Relaxed structures from a DFT study of interstitial He at the intrinsic stacking fault on (111) in ZnTe (F-43m)

They can include metastable forms and reference structures, such as a clean host or a free molecule. Learned potentials proposed many of the starting structures, and made any amorphous part.

A guest at one site (HeTe96Zn96), relaxed in r2SCAN:
193
Lattice="12.9704 -7.4884 0 0 14.9769 0 0 0 28.2747" pbc="T T T"
Te 6.483 -3.744 2.629
Te 10.808 -3.746 2.629
Te 0 -0.001 2.628
Te 4.323 -0.001 2.63
Te 8.646 -0.001 2.63
Te 2.162 3.742 2.629
Te 6.486 3.743 2.63
Te 10.81 3.743 2.628
Te 0 7.487 2.63
Te 4.323 7.488 2.63
Te 8.647 7.488 2.628
Te 2.161 11.233 2.63
Zn 8.644 -4.992 3.509
Zn 2.161 -1.249 3.515
Zn 6.484 -1.249 3.513
Zn 10.808 -1.25 3.512
Zn 0 2.494 3.511
Zn 4.324 2.495 3.513
Zn 8.649 2.496 3.51
Zn 2.162 6.237 3.511
Zn 6.485 6.24 3.512
Zn 10.809 6.239 3.51
Zn 0 9.983 3.512
Zn 4.322 9.984 3.512
Te 10.809 -1.251 6.16
Te 2.162 -1.249 6.163
Te 6.484 -1.249 6.161
Te 0.002 2.493 6.158
Te 4.324 2.494 6.16
Te 8.653 2.497 6.157
Te 2.163 6.234 6.158
Te 6.486 6.239 6.159
Te 10.81 6.239 6.158
Te 0.001 9.983 6.159
Te 4.323 9.984 6.159
Te 8.643 9.985 6.156
Zn 10.807 -6.24 7.032
Zn 8.647 -2.497 7.042
Zn 2.163 1.247 7.05
Zn 6.49 1.249 7.033
Zn 10.812 1.245 7.043
Zn 0 4.989 7.042
Zn 4.326 4.989 7.043
Zn 8.648 4.993 7.041
Zn 2.162 8.731 7.032
Zn 6.484 8.735 7.042
Zn -0.001 12.479 7.046
Zn 4.323 12.479 7.049
Te 10.789 -6.229 9.678
Te 4.326 -2.498 9.694
Te 8.647 -2.495 9.69
Te 2.164 1.248 9.694
Te 10.814 1.247 9.69
Te 6.509 1.259 9.68
Te 0 4.987 9.689
Te 4.329 4.988 9.69
Te 8.651 4.995 9.689
Te 2.162 8.712 9.679
Te 6.481 8.736 9.689
Te 0.002 12.48 9.692
Zn 12.935 -7.469 10.567
Zn 6.486 -3.745 10.579
Zn 10.807 -3.739 10.581
Zn 4.362 0.02 10.568
Zn 8.657 -0.002 10.582
Zn 12.969 -0.009 10.581
Zn 2.165 3.744 10.576
Zn 6.493 3.749 10.582
Zn 10.812 3.744 10.576
Zn 4.327 7.481 10.581
Zn 8.64 7.488 10.579
Zn 2.163 11.191 10.57
He 2.164 -1.247 11.69
Te 12.94 -7.47 13.24
Te 6.484 -3.744 13.235
Te 10.804 -3.74 13.236
Te 4.357 0.019 13.242
Te 8.655 0.003 13.237
Te 2.164 3.742 13.233
Te 6.493 3.748 13.237
Te 10.811 3.746 13.233
Te 0 7.482 13.236
Te 4.325 7.481 13.236
Te 8.642 7.492 13.235
Te 2.163 11.196 13.243
Zn 10.79 -6.228 14.14
Zn 4.318 -2.491 14.116
Zn 8.643 -2.492 14.128
Zn 2.162 1.24 14.116
Zn 6.507 1.259 14.144
Zn 10.815 1.251 14.129
Zn 0.001 4.986 14.128
Zn 4.325 4.986 14.129
Zn 8.652 4.998 14.128
Zn 2.162 8.713 14.142
Zn 6.48 8.737 14.128
Zn 0.007 12.484 14.115
Te 10.804 -6.237 16.79
Te 4.322 -2.494 16.775
Te 8.645 -2.494 16.783
Te 2.162 1.248 16.775
Te 10.811 1.249 16.783
Te 6.491 1.252 16.794
Te -0.001 4.991 16.783
Te 4.325 4.991 16.784
Te 8.649 4.995 16.783
Te 2.161 8.732 16.792
Te 6.482 8.738 16.783
Te 0.001 12.483 16.774
Zn 6.482 -3.741 17.668
Zn 10.806 -3.741 17.672
Zn 0.001 0.002 17.664
Zn 4.323 0 17.666
Zn 8.651 0.001 17.674
Zn 2.162 3.743 17.668
Zn 6.488 3.748 17.674
Zn 10.812 3.747 17.667
Zn -0.001 7.486 17.674
Zn 4.325 7.487 17.674
Zn 8.643 7.49 17.672
Zn 2.161 11.235 17.665
Te 6.483 -3.743 20.314
Te 10.807 -3.743 20.317
Te -0.001 0 20.311
Te 4.322 0.001 20.313
Te 8.647 0 20.319
Te 12.969 -0.001 20.318
Te 2.161 3.744 20.314
Te 6.485 3.746 20.319
Te 10.809 3.745 20.313
Te 4.323 7.489 20.318
Te 8.645 7.489 20.317
Te 2.16 11.234 20.312
Zn 8.645 -4.991 21.197
Zn 2.161 -1.247 21.195
Zn 6.484 -1.247 21.197
Zn 10.808 -1.248 21.202
Zn 0 2.496 21.196
Zn 4.323 2.496 21.197
Zn 8.648 2.497 21.198
Zn 2.161 6.239 21.198
Zn 6.484 6.241 21.202
Zn 10.808 6.241 21.195
Zn 0 9.985 21.196
Zn 4.322 9.986 21.197
Te 8.645 -4.992 23.844
Te 2.161 -1.248 23.843
Te 6.484 -1.248 23.845
Te 10.808 -1.249 23.848
Te -0.001 2.496 23.843
Te 4.323 2.496 23.845
Te 8.647 2.496 23.845
Te 2.161 6.24 23.846
Te 6.484 6.241 23.848
Te 10.808 6.24 23.843
Te -0.001 9.984 23.844
Te 4.322 9.985 23.845
Zn 10.808 -6.24 24.725
Zn 4.322 -2.495 24.727
Zn 8.645 -2.496 24.728
Zn 2.161 1.248 24.726
Zn 6.485 1.248 24.728
Zn 10.808 1.248 24.728
Zn 0 4.991 24.728
Zn 4.323 4.992 24.729
Zn 8.647 4.992 24.727
Zn 2.161 8.736 24.727
Zn 6.484 8.738 24.728
Zn -0.001 12.481 24.726
Te 10.808 -6.241 27.373
Te 4.322 -2.496 27.374
Te 8.646 -2.497 27.375
Te 2.161 1.247 27.374
Te 6.485 1.248 27.375
Te 10.808 1.247 27.375
Te 0 4.991 27.375
Te 4.323 4.992 27.376
Te 8.647 4.992 27.374
Te 2.161 8.736 27.375
Te 6.484 8.737 27.375
Te -0.001 12.481 27.373
Zn 6.483 -3.744 28.256
Zn 10.808 -3.745 28.256
Zn -0.001 0 28.256
Zn 4.323 0 28.258
Zn 8.646 -0.001 28.258
Zn 2.161 3.743 28.256
Zn 6.485 3.744 28.257
Zn 10.809 3.744 28.255
Zn 0 7.488 28.258
Zn 4.323 7.488 28.258
Zn 8.646 7.488 28.256
Zn 2.161 11.233 28.257

A guest at one site (HeTe96Zn96), relaxed in r2SCAN:
193
Lattice="12.9704 -7.4884 0 0 14.9769 0 0 0 28.2747" pbc="T T T"
Te 12.969 -7.488 2.632
Te 6.484 -3.743 2.63
Te 10.808 -3.744 2.63
Te 4.323 0 2.631
Te 8.647 0 2.632
Te 2.161 3.745 2.631
Te 6.484 3.745 2.631
Te 10.807 3.744 2.63
Te 0 7.489 2.63
Te 4.323 7.49 2.632
Te 8.646 7.489 2.63
Te 2.161 11.234 2.63
Zn 8.646 -4.992 3.512
Zn 2.161 -1.247 3.513
Zn 6.485 -1.248 3.513
Zn 10.809 -1.248 3.513
Zn -0.001 2.496 3.513
Zn 4.323 2.497 3.513
Zn 8.646 2.496 3.513
Zn 2.161 6.241 3.513
Zn 6.484 6.241 3.513
Zn 10.807 6.24 3.513
Zn -0.001 9.985 3.512
Zn 4.323 9.986 3.513
Te 8.646 -4.992 6.158
Te 2.161 -1.247 6.16
Te 6.484 -1.247 6.16
Te 10.808 -1.248 6.16
Te 0 2.496 6.16
Te 4.323 2.497 6.16
Te 8.646 2.496 6.16
Te 2.161 6.24 6.16
Te 6.484 6.24 6.16
Te 10.807 6.24 6.16
Te -0.001 9.985 6.158
Te 4.323 9.986 6.16
Zn 10.808 -6.24 7.04
Zn 4.323 -2.495 7.042
Zn 8.646 -2.496 7.04
Zn 2.161 1.249 7.043
Zn 6.484 1.249 7.043
Zn 10.808 1.248 7.04
Zn 0 4.993 7.042
Zn 4.323 4.992 7.043
Zn 8.646 4.993 7.042
Zn 2.161 8.737 7.04
Zn 6.485 8.737 7.04
Zn -0.001 12.481 7.04
Te 10.808 -6.24 9.687
Te 4.323 -2.496 9.689
Te 8.646 -2.496 9.687
Te 2.161 1.248 9.69
Te 6.484 1.248 9.69
Te 10.808 1.249 9.686
Te -0.001 4.993 9.689
Te 4.323 4.992 9.69
Te 8.646 4.993 9.689
Te 2.161 8.737 9.687
Te 6.485 8.737 9.687
Te -0.001 12.481 9.687
Zn 12.969 -7.489 10.574
Zn 6.485 -3.744 10.574
Zn 10.807 -3.744 10.574
Zn 4.323 0 10.578
Zn 8.647 0 10.574
Zn 2.161 3.745 10.578
Zn 6.485 3.745 10.578
Zn 10.809 3.744 10.574
Zn -0.001 7.489 10.574
Zn 4.323 7.49 10.574
Zn 8.646 7.49 10.574
Zn 2.16 11.233 10.574
Te 6.486 -3.745 13.23
Te 10.806 -3.745 13.23
Te 4.323 0.001 13.234
Te 8.649 -0.001 13.229
Te 2.161 3.744 13.234
Te 6.484 3.744 13.234
Te 10.809 3.743 13.23
Te -0.001 7.491 13.23
Te 4.323 7.492 13.229
Te 8.646 7.491 13.23
Te 12.967 7.487 13.229
Te 2.159 11.232 13.23
Zn 10.807 -6.24 14.124
Zn 8.646 -2.496 14.124
Zn 12.968 -2.495 14.116
Zn 2.156 1.245 14.124
Zn 6.489 1.246 14.124
Zn 10.808 1.248 14.124
Zn 4.323 4.998 14.124
Zn 8.648 4.993 14.116
Zn 2.161 8.737 14.124
Zn 6.484 8.737 14.124
Zn -0.001 12.481 14.124
Zn 4.323 12.479 14.116
Te 10.809 -6.238 16.78
Te 8.644 -2.496 16.78
Te 12.948 -2.483 16.772
Te 2.154 1.244 16.774
Te 6.492 1.244 16.774
Te 10.807 1.251 16.779
Te 4.323 5.001 16.774
Te 8.668 5.005 16.772
Te 2.16 8.735 16.78
Te 6.486 8.735 16.78
Te 0.002 12.481 16.78
Te 4.323 12.456 16.772
Zn 10.8 -3.745 17.671
Zn -0.001 0 17.667
Zn 4.323 -0.041 17.654
Zn 8.647 0 17.667
Zn 12.967 0.008 17.671
Zn 10.816 3.743 17.671
Zn 2.125 3.765 17.655
Zn 6.52 3.765 17.654
Zn 4.323 7.49 17.667
Zn 8.649 7.497 17.671
Zn 2.156 11.227 17.671
Zn 6.49 11.227 17.671
He 4.323 2.497 18.551
Te 10.806 -3.743 20.315
Te 0.001 0.001 20.314
Te 4.323 -0.01 20.321
Te 8.644 0.001 20.314
Te 12.968 0.002 20.315
Te 2.153 3.749 20.322
Te 6.493 3.749 20.321
Te 10.81 3.745 20.315
Te 4.323 7.486 20.314
Te 8.648 7.49 20.315
Te 2.161 11.23 20.315
Te 6.485 11.23 20.315
Zn 8.646 -4.992 21.198
Zn 12.967 -4.99 21.2
Zn 6.484 -1.251 21.2
Zn 10.805 -1.246 21.196
Zn 4.323 2.496 21.241
Zn 8.649 2.498 21.2
Zn 2.158 6.242 21.2
Zn 6.488 6.242 21.2
Zn 10.811 6.242 21.196
Zn -0.001 9.985 21.198
Zn 4.323 9.981 21.196
Zn 2.161 13.726 21.2
Te 8.646 -4.992 23.846
Te 12.968 -4.993 23.847
Te 6.486 -1.249 23.847
Te 10.809 -1.248 23.844
Te 8.648 2.496 23.847
Te 2.161 6.243 23.847
Te 6.485 6.243 23.847
Te 10.807 6.24 23.844
Te -0.001 9.985 23.846
Te 4.323 9.986 23.844
Te 2.159 13.728 23.847
Te 4.323 2.496 23.872
Zn 4.323 -2.496 24.728
Zn 8.648 -2.496 24.729
Zn 2.154 1.244 24.734
Zn 6.492 1.244 24.734
Zn 10.809 1.247 24.729
Zn 0 4.992 24.728
Zn 4.323 5.001 24.734
Zn 8.646 4.992 24.728
Zn 12.968 4.992 24.729
Zn 2.162 8.738 24.729
Zn 6.484 8.739 24.729
Zn 10.807 8.736 24.729
Te 10.807 -6.241 27.376
Te 4.323 -2.496 27.375
Te 8.647 -2.496 27.376
Te 2.159 1.247 27.38
Te 6.486 1.247 27.38
Te 10.809 1.248 27.376
Te -0.001 4.993 27.375
Te 4.323 4.995 27.38
Te 8.646 4.993 27.375
Te 12.969 4.992 27.376
Te 2.161 8.738 27.376
Te 6.484 8.738 27.376
Zn 6.485 -3.743 28.258
Zn 10.809 -3.744 28.258
Zn 4.323 0 28.259
Zn 8.648 -0.001 28.26
Zn 2.16 3.745 28.259
Zn 6.485 3.745 28.259
Zn 10.807 3.744 28.258
Zn 0 7.489 28.258
Zn 4.323 7.491 28.26
Zn 8.646 7.489 28.258
Zn 12.968 7.488 28.26
Zn 2.161 11.234 28.258

A guest at one site (HeTe96Zn96), relaxed in r2SCAN:
193
Lattice="12.9704 -7.4884 0 0 14.9769 0 0 0 28.2747" pbc="T T T"
Zn -0.001 0 0.026
Te 6.485 -3.744 2.63
Te 10.807 -3.742 2.632
Te 4.324 0 2.632
Te 8.646 0 2.631
Te 2.161 3.747 2.632
Te 6.484 3.744 2.63
Te 10.806 3.743 2.632
Te -0.001 7.489 2.63
Te 4.323 7.489 2.631
Te 8.644 7.488 2.632
Te 2.162 11.232 2.632
Te -0.001 0 2.657
Zn 8.646 -4.992 3.513
Zn 2.168 -1.252 3.52
Zn 6.486 -1.249 3.514
Zn 10.808 -1.246 3.514
Zn -0.001 2.505 3.519
Zn 4.322 2.496 3.513
Zn 8.644 2.496 3.514
Zn 2.16 6.242 3.514
Zn 6.483 6.24 3.514
Zn 10.801 6.237 3.52
Zn -0.001 9.985 3.513
Zn 4.324 9.984 3.514
Te 8.646 -4.992 6.161
Te 2.163 -1.249 6.165
Te 6.485 -1.248 6.161
Te 10.808 -1.247 6.161
Te -0.001 2.499 6.165
Te 4.323 2.497 6.161
Te 8.645 2.496 6.161
Te 2.161 6.242 6.161
Te 6.484 6.24 6.161
Te 10.806 6.24 6.165
Te -0.001 9.985 6.161
Te 4.323 9.985 6.161
Zn 10.807 -6.24 7.044
Zn 4.325 -2.497 7.045
Zn 8.647 -2.496 7.043
Zn 2.162 1.249 7.044
Zn 6.484 1.248 7.043
Zn 10.808 1.249 7.043
Zn -0.001 4.995 7.045
Zn 4.322 4.993 7.043
Zn 8.644 4.992 7.045
Zn 2.161 8.738 7.043
Zn 6.485 8.736 7.043
Zn -0.001 12.48 7.044
Te 10.808 -6.24 9.69
Te 4.323 -2.496 9.691
Te 8.646 -2.496 9.69
Te 2.161 1.248 9.69
Te 6.484 1.248 9.69
Te 10.808 1.249 9.69
Te -0.001 4.993 9.691
Te 4.322 4.993 9.69
Te 8.645 4.992 9.691
Te 2.161 8.737 9.69
Te 6.485 8.737 9.69
Te -0.001 12.481 9.69
Zn 6.485 -3.744 10.577
Zn 10.808 -3.744 10.577
Zn -0.001 0 10.577
Zn 4.323 0 10.577
Zn 8.646 0 10.577
Zn 2.161 3.745 10.577
Zn 6.484 3.744 10.577
Zn 10.808 3.744 10.577
Zn -0.001 7.49 10.577
Zn 4.323 7.489 10.577
Zn 8.646 7.489 10.577
Zn 2.161 11.233 10.577
Te 6.484 -3.744 13.233
Te 10.807 -3.744 13.233
Te -0.001 0 13.233
Te 4.322 0.001 13.233
Te 8.646 0 13.233
Te 2.161 3.744 13.233
Te 6.484 3.744 13.233
Te 10.808 3.744 13.233
Te -0.001 7.489 13.233
Te 4.322 7.489 13.233
Te 8.646 7.489 13.233
Te 2.161 11.233 13.233
Zn 10.808 -6.24 14.125
Zn 4.322 -2.496 14.124
Zn 8.646 -2.496 14.125
Zn 2.16 1.248 14.125
Zn 6.484 1.248 14.125
Zn 10.807 1.248 14.125
Zn -0.001 4.992 14.124
Zn 4.323 4.993 14.125
Zn 8.646 4.993 14.124
Zn 2.161 8.736 14.125
Zn 6.484 8.737 14.124
Zn -0.001 12.481 14.125
Te 10.808 -6.24 16.78
Te 4.322 -2.495 16.778
Te 8.645 -2.496 16.779
Te 2.161 1.248 16.78
Te 6.485 1.249 16.779
Te 10.808 1.248 16.779
Te -0.001 4.991 16.778
Te 4.324 4.993 16.779
Te 8.647 4.993 16.778
Te 2.161 8.736 16.779
Te 6.484 8.737 16.779
Te -0.001 12.482 16.78
Zn 6.483 -3.743 17.664
Zn 10.807 -3.744 17.664
Zn -0.001 0 17.669
Zn 4.323 0.001 17.665
Zn 8.646 0 17.666
Zn 2.162 3.745 17.665
Zn 6.486 3.746 17.664
Zn 10.808 3.744 17.665
Zn -0.001 7.487 17.664
Zn 4.323 7.489 17.666
Zn 8.646 7.489 17.664
Zn 2.161 11.232 17.665
Te 6.481 -3.742 20.309
Te 10.807 -3.744 20.309
Te -0.001 0 20.314
Te 4.324 0.001 20.31
Te 8.646 0 20.312
Te 2.162 3.745 20.309
Te 6.488 3.747 20.309
Te 10.808 3.743 20.309
Te -0.001 7.484 20.309
Te 4.323 7.489 20.312
Te 8.645 7.489 20.309
Te 2.161 11.232 20.31
Zn 8.643 -4.99 21.185
Zn 2.163 -1.249 21.193
Zn 6.484 -1.246 21.194
Zn 10.807 -1.249 21.194
Zn -0.001 2.499 21.193
Zn 4.326 2.498 21.185
Zn 8.648 2.496 21.194
Zn 2.162 6.24 21.194
Zn 6.485 6.242 21.194
Zn 10.806 6.239 21.193
Zn -0.001 9.981 21.185
Zn 4.321 9.984 21.194
Te 8.625 -4.98 23.833
Te 2.169 -1.252 23.836
Te 6.483 -1.245 23.842
Te 10.806 -1.25 23.842
Te -0.001 2.505 23.836
Te 4.344 2.509 23.834
Te 8.649 2.496 23.842
Te 2.162 6.239 23.842
Te 6.485 6.243 23.842
Te 10.8 6.236 23.836
Te -0.001 9.961 23.834
Te 4.32 9.985 23.842
Zn 10.773 -6.219 24.712
Zn 4.324 -2.496 24.725
Zn 8.643 -2.488 24.729
Zn 6.492 1.247 24.729
Zn 10.803 1.242 24.729
Zn 2.196 1.268 24.712
Zn -0.001 4.994 24.725
Zn 4.325 5 24.729
Zn 8.645 4.992 24.725
Zn 2.166 8.731 24.729
Zn 6.477 8.735 24.729
Zn -0.001 12.441 24.712
He -0.001 0 25.609
Te 10.799 -6.235 27.381
Te 4.32 -2.495 27.374
Te 8.644 -2.494 27.375
Te 6.486 1.249 27.375
Te 10.808 1.246 27.375
Te 2.169 1.253 27.381
Te -0.001 4.99 27.374
Te 4.325 4.994 27.375
Te 8.648 4.994 27.374
Te 2.161 8.734 27.375
Te 6.482 8.738 27.375
Te -0.001 12.471 27.381
Zn 6.481 -3.742 28.256
Zn 10.805 -3.743 28.259
Zn 4.325 0.002 28.259
Zn 8.646 0 28.258
Zn 2.164 3.746 28.26
Zn 6.487 3.746 28.256
Zn 10.808 3.741 28.26
Zn -0.001 7.485 28.256
Zn 4.323 7.489 28.258
Zn 8.644 7.491 28.259
Zn 2.16 11.23 28.26

A guest at one site (HeTe96Zn96), relaxed in r2SCAN:
193
Lattice="12.9704 -7.4884 0 0 14.9769 0 0 0 28.2747" pbc="T T T"
Zn 8.691 -0.024 0.003
Zn 4.323 7.539 0.002
Zn 12.928 7.464 0.002
Te 6.487 -3.742 2.632
Te 10.811 -3.746 2.632
Te 4.324 0.001 2.63
Te 8.655 -0.005 2.644
Te 2.163 3.744 2.63
Te 6.485 3.744 2.631
Te 10.807 3.743 2.632
Te 0.003 7.488 2.631
Te 4.324 7.498 2.643
Te 8.645 7.488 2.632
Te 12.963 7.484 2.643
Te 2.162 11.235 2.632
Zn 8.648 -4.992 3.514
Zn 10.816 -1.252 3.521
Zn 2.163 -1.247 3.515
Zn 6.485 -1.247 3.516
Zn 0.002 2.496 3.514
Zn 4.324 2.496 3.514
Zn 8.646 2.497 3.515
Zn 2.163 6.239 3.514
Zn 6.485 6.24 3.515
Zn 10.802 6.237 3.521
Zn 0.001 9.985 3.513
Zn 4.324 9.993 3.521
Te 8.648 -4.992 6.161
Te 2.162 -1.248 6.162
Te 6.486 -1.248 6.163
Te 10.812 -1.25 6.166
Te 0.001 2.496 6.162
Te 4.324 2.496 6.161
Te 8.647 2.496 6.162
Te 2.163 6.24 6.162
Te 6.486 6.24 6.162
Te 10.807 6.238 6.166
Te 0.001 9.984 6.16
Te 4.324 9.988 6.166
Zn 10.81 -6.24 7.043
Zn 4.324 -2.494 7.047
Zn 8.648 -2.496 7.044
Zn 2.163 1.248 7.044
Zn 6.485 1.248 7.044
Zn 10.809 1.248 7.043
Zn 0.003 4.991 7.046
Zn 4.324 4.992 7.043
Zn 8.645 4.991 7.047
Zn 2.162 8.736 7.043
Zn 6.486 8.737 7.043
Zn 0.001 12.48 7.043
Te 10.809 -6.24 9.689
Te 4.324 -2.496 9.692
Te 8.647 -2.496 9.69
Te 2.162 1.248 9.69
Te 6.486 1.248 9.69
Te 10.809 1.248 9.69
Te 0.001 4.992 9.692
Te 4.324 4.992 9.69
Te 8.647 4.992 9.692
Te 2.162 8.736 9.689
Te 6.486 8.736 9.69
Te 0.001 12.48 9.689
Zn 6.486 -3.745 10.577
Zn 10.809 -3.745 10.577
Zn 0.001 0 10.576
Zn 4.324 0 10.578
Zn 8.648 0 10.577
Zn 2.163 3.744 10.577
Zn 6.486 3.744 10.578
Zn 10.81 3.744 10.577
Zn 0.001 7.489 10.577
Zn 4.324 7.489 10.576
Zn 8.648 7.489 10.577
Zn 2.162 11.232 10.577
Te 12.969 -7.489 13.232
Te 6.486 -3.745 13.233
Te 10.807 -3.744 13.233
Te 4.323 0 13.233
Te 8.647 0 13.233
Te 2.161 3.745 13.233
Te 6.485 3.745 13.233
Te 10.809 3.744 13.233
Te 0 7.49 13.233
Te 4.323 7.49 13.232
Te 8.647 7.49 13.233
Te 2.16 11.232 13.233
Zn 10.808 -6.24 14.126
Zn 8.646 -2.496 14.126
Zn 12.968 -2.495 14.121
Zn 2.16 1.248 14.123
Zn 6.485 1.248 14.123
Zn 10.808 1.248 14.126
Zn 4.323 4.993 14.122
Zn 8.648 4.993 14.122
Zn 2.161 8.737 14.126
Zn 6.485 8.737 14.126
Zn 0 12.481 14.126
Zn 4.323 12.479 14.122
Te 10.808 -6.239 16.78
Te 8.644 -2.495 16.781
Te 12.964 -2.493 16.775
Te 2.159 1.249 16.776
Te 6.484 1.249 16.777
Te 10.806 1.25 16.781
Te 4.322 4.994 16.776
Te 8.649 4.996 16.776
Te 2.16 8.737 16.78
Te 6.484 8.737 16.78
Te -0.001 12.482 16.78
Te 4.321 12.477 16.775
Zn 6.483 -3.744 17.667
Zn 10.806 -3.743 17.667
Zn -0.001 0.001 17.667
Zn 4.321 -0.004 17.655
Zn 8.644 0.002 17.667
Zn 12.968 0.002 17.667
Zn 2.156 3.748 17.655
Zn 6.488 3.748 17.656
Zn 10.808 3.746 17.667
Zn 4.322 7.489 17.666
Zn 8.646 7.49 17.668
Zn 2.16 11.232 17.667
Te 12.969 -7.487 20.313
Te 10.805 -3.742 20.312
Te 4.321 -0.008 20.298
Te 8.643 0.001 20.313
Te 12.967 0.001 20.312
Te 2.152 3.749 20.298
Te 6.49 3.749 20.299
Te 10.807 3.745 20.313
Te 4.322 7.488 20.312
Te 8.646 7.49 20.313
Te 2.16 11.232 20.313
Te 6.483 11.232 20.313
Zn 4.321 2.496 21.139
Zn 8.645 -4.991 21.196
Zn 12.967 -4.991 21.194
Zn 2.159 -1.248 21.194
Zn 6.483 -1.248 21.195
Zn 10.805 -1.246 21.195
Zn 8.645 2.498 21.195
Zn 12.968 2.497 21.196
Zn 2.159 6.241 21.194
Zn 6.484 6.242 21.195
Zn 10.808 6.241 21.196
Zn 4.322 9.984 21.196
Te 8.645 -4.992 23.843
Te 12.969 -4.991 23.842
Te 2.16 -1.249 23.842
Te 6.484 -1.248 23.843
Te 10.807 -1.247 23.843
Te 4.321 2.497 23.772
Te 8.646 2.497 23.843
Te 2.159 6.241 23.842
Te 6.485 6.24 23.842
Te 10.807 6.242 23.844
Te -0.001 9.985 23.843
Te 4.323 9.985 23.843
Zn 10.808 -6.238 24.725
Zn 4.322 -2.496 24.727
Zn 8.646 -2.495 24.725
Zn 12.968 -2.495 24.726
Zn 2.163 1.248 24.728
Zn 10.808 1.249 24.725
Zn 6.48 1.251 24.727
Zn 4.322 4.991 24.727
Zn 8.646 4.993 24.727
Zn 12.968 4.993 24.726
Zn 2.161 8.737 24.725
Zn 6.483 8.736 24.726
He 4.324 2.496 26.488
Te 4.324 -2.493 27.375
Te 8.658 -2.505 27.374
Te 2.106 1.217 27.396
Te 6.542 1.216 27.396
Te 10.822 1.245 27.374
Te 0.001 4.991 27.374
Te 8.644 4.991 27.375
Te 12.96 4.984 27.374
Te 4.324 5.057 27.396
Te 10.795 8.732 27.374
Te 2.159 8.751 27.373
Te 6.488 8.751 27.374
Zn 10.815 -3.752 28.26
Zn 6.488 -3.734 28.26
Zn 4.323 0.005 28.254
Zn 2.166 3.744 28.254
Zn 6.481 3.741 28.256
Zn 10.802 3.738 28.26
Zn 0.01 7.487 28.259
Zn 8.637 7.487 28.26
Zn 2.159 11.243 28.259
